Relaxed point defects in Ca2Ge7O16 (P-4b2)

Each is one defect in a periodic cell, named by the atoms that it adds and removes. Nearby atoms may have rearranged, and its site needn't be the most stable one. Unless it was free, the lattice is the bulk crystal's, which may come from another functional.

One Ge vacancy (Ca8Ge27O64, charge +4), loosely relaxed in r2SCAN:
99
Lattice="0 0 9.3027 11.3725 0 0 0 11.3725 0" pbc="T T T"
Ca 9.448 3.876 0.012
Ca 7.572 9.474 0.028
Ge 7.282 1.513 0.052
Ca 3.939 2.001 0.067
O 8.32 0.278 1.016
O 2.48 5.353 0.98
O 8.895 6.023 1.018
O 1.532 1.843 1.104
O 7.674 2.995 1.148
O 0.055 6.969 1.06
O 9.474 8.722 1.057
O 3.275 11.151 1.129
O 5.773 1.29 1.23
O 0.107 4.249 1.223
O 5.632 9.954 1.229
O 3.513 8.557 1.278
O 6.41 7.301 1.532
O 0.797 9.768 1.47
O 4.876 4.016 1.564
O 10.848 1.566 1.861
Ge 2.433 9.929 2.076
O 1.716 1.807 2.325
Ge 6.443 3.542 2.3
Ge 3.555 4.967 2.338
Ge 0.007 5.704 2.28
Ge 7.797 6.453 2.336
Ge 4.936 7.897 2.316
Ge 10.65 9.238 2.264
Ge 5.641 11.32 2.361
Ge 8.735 0.424 2.699
O 0.12 1.609 2.906
O 4.04 6.516 3.047
O 7.254 4.931 3.098
O 9.881 10.565 3.19
O 10.041 5.678 3.428
O 7.114 11.279 3.43
O 3.005 3.757 3.541
O 1.334 5.605 3.471
O 8.351 7.638 3.54
O 11.136 8.101 3.515
O 4.416 0.03 3.602
O 8.698 1.923 3.652
O 6.019 2.475 3.658
O 5.344 8.917 3.687
O 2.61 9.493 3.738
Ca 9.338 3.928 4.639
Ge 9.863 7.231 4.585
Ca 3.893 1.957 4.737
Ge 1.683 4.304 4.743
Ca 1.903 7.561 4.685
Ge 7.214 1.644 4.805
Ca 7.467 9.349 4.803
Ge 4.155 9.914 4.764
O 1.824 2.639 5.53
O 8.114 0.317 5.735
O 0.032 4.336 5.687
O 2.624 5.46 5.726
O 8.91 6.012 5.692
O 11.363 7.022 5.732
O 9.462 8.722 5.661
O 3.21 11.166 5.747
O 7.637 3.115 5.835
O 3.717 8.402 5.815
O 5.723 1.41 5.897
O 5.655 10.06 5.925
O 10.538 1.633 6.156
O 6.467 7.319 6.232
O 0.797 9.781 6.185
O 4.904 4.09 6.315
Ge 0.694 2.176 6.861
Ge 11.253 5.698 6.864
Ge 10.622 9.258 6.892
Ge 5.759 0.064 7.025
Ge 9.24 0.758 7.048
Ge 7.843 6.467 7.039
Ge 4.939 7.85 6.973
Ge 2.081 10.697 7.018
Ge 6.452 3.613 7.059
Ge 3.595 4.981 7.134
O 1.556 0.868 7.717
O 9.8 10.601 7.741
O 7.272 4.986 7.845
O 4.081 6.52 7.862
O 1.292 5.726 7.971
O 10.012 5.688 8.105
O 7.074 0.015 8.194
O 4.407 0.126 8.169
O 0.272 3.231 8.236
O 2.924 3.735 8.246
O 8.389 7.683 8.202
O 11.092 8.155 8.194
O 8.745 1.961 8.264
O 2.663 9.577 8.283
O 6.03 2.504 8.358
O 5.35 8.878 8.353
Ca 1.886 7.588 9.095
Ge 1.392 4.355 9.16
Ge 4.21 10.011 9.228
Ge 9.875 7.24 9.269

One Ge vacancy (Ca8Ge27O64, charge +3, atomic moments summing to 0.9 μB), loosely relaxed in r2SCAN:
99
Lattice="0 0 9.3027 11.3725 0 0 0 11.3725 0" pbc="T T T"
Ge 7.211 1.576 0.02
Ca 3.83 1.891 -0.001
O 8.33 0.378 0.975
O 2.424 5.318 0.99
O 8.93 6.062 1.024
O 9.476 8.783 1.047
O 7.606 3.055 1.11
O 11.357 4.345 1.133
O 0.06 7.057 1.088
O 3.72 8.386 1.098
O 3.327 11.096 1.12
O 5.723 1.337 1.203
O 5.738 9.992 1.15
O 1.698 2.168 1.261
O 4.843 4.072 1.593
O 6.397 7.176 1.557
O 0.747 9.996 1.578
O 0.526 1.967 1.674
Ge 6.402 3.572 2.305
Ge 11.343 5.738 2.251
Ge 4.91 7.801 2.293
Ge 10.629 9.312 2.275
Ge 5.584 11.322 2.283
Ge 3.469 4.927 2.37
Ge 7.825 6.453 2.354
Ge 2.23 10.532 2.378
Ge 8.666 0.478 2.677
O 0.58 1.154 3.144
O 7.317 4.905 3.11
O 3.961 6.476 3.09
O 9.718 10.556 3.209
O 1.859 0.765 3.293
O 1.297 5.56 3.437
O 10.032 5.733 3.428
O 7.044 11.368 3.395
O 2.9 3.683 3.531
O 8.361 7.659 3.545
O 11.131 8.174 3.523
O 4.375 11.343 3.548
O 8.655 1.98 3.609
O 5.388 8.869 3.624
O 2.705 9.378 3.608
O 5.946 2.508 3.652
Ca 9.254 3.98 4.595
Ge 9.883 7.279 4.59
Ca 1.954 7.503 4.576
Ca 3.775 1.867 4.675
Ge 1.618 4.264 4.749
Ca 7.518 9.423 4.712
Ge 4.184 9.821 4.712
Ge 7.133 1.653 4.78
O 1.809 2.653 5.623
O 8.103 0.351 5.67
O 11.34 4.355 5.659
O 2.572 5.436 5.706
O 8.943 6.043 5.693
O 0.032 7.057 5.711
O 9.465 8.749 5.678
O 3.231 11.071 5.725
O 7.573 3.122 5.804
O 3.75 8.327 5.768
O 5.69 10.048 5.844
O 5.645 1.381 5.872
O 10.559 1.53 6.213
O 6.464 7.236 6.213
O 0.749 9.92 6.208
O 4.887 4.154 6.298
Ge 11.262 5.728 6.837
Ge 0.693 2.105 6.921
Ge 10.612 9.315 6.912
Ge 5.683 0.014 6.997
Ge 9.155 0.771 7.048
Ge 6.412 3.641 7.042
Ge 7.868 6.476 7.042
Ge 4.952 7.799 6.962
Ge 2.138 10.662 7.05
Ge 3.538 4.972 7.126
O 1.667 0.862 7.764
O 7.332 4.963 7.829
O 9.672 10.593 7.756
O 4.046 6.505 7.856
O 1.286 5.712 7.967
O 7.057 0.093 8.117
O 10.021 5.754 8.082
O 4.378 0.006 8.18
O 8.677 2.027 8.218
O 0.232 3.2 8.247
O 2.892 3.721 8.243
O 8.39 7.702 8.205
O 11.107 8.211 8.202
O 5.945 2.541 8.333
O 5.423 8.89 8.262
O 2.67 9.488 8.267
Ca 9.357 3.951 9.246
Ge 1.354 4.328 9.159
Ca 1.939 7.559 9.176
Ca 7.639 9.573 9.226
Ge 9.892 7.293 9.272
Ge 4.21 9.841 9.295
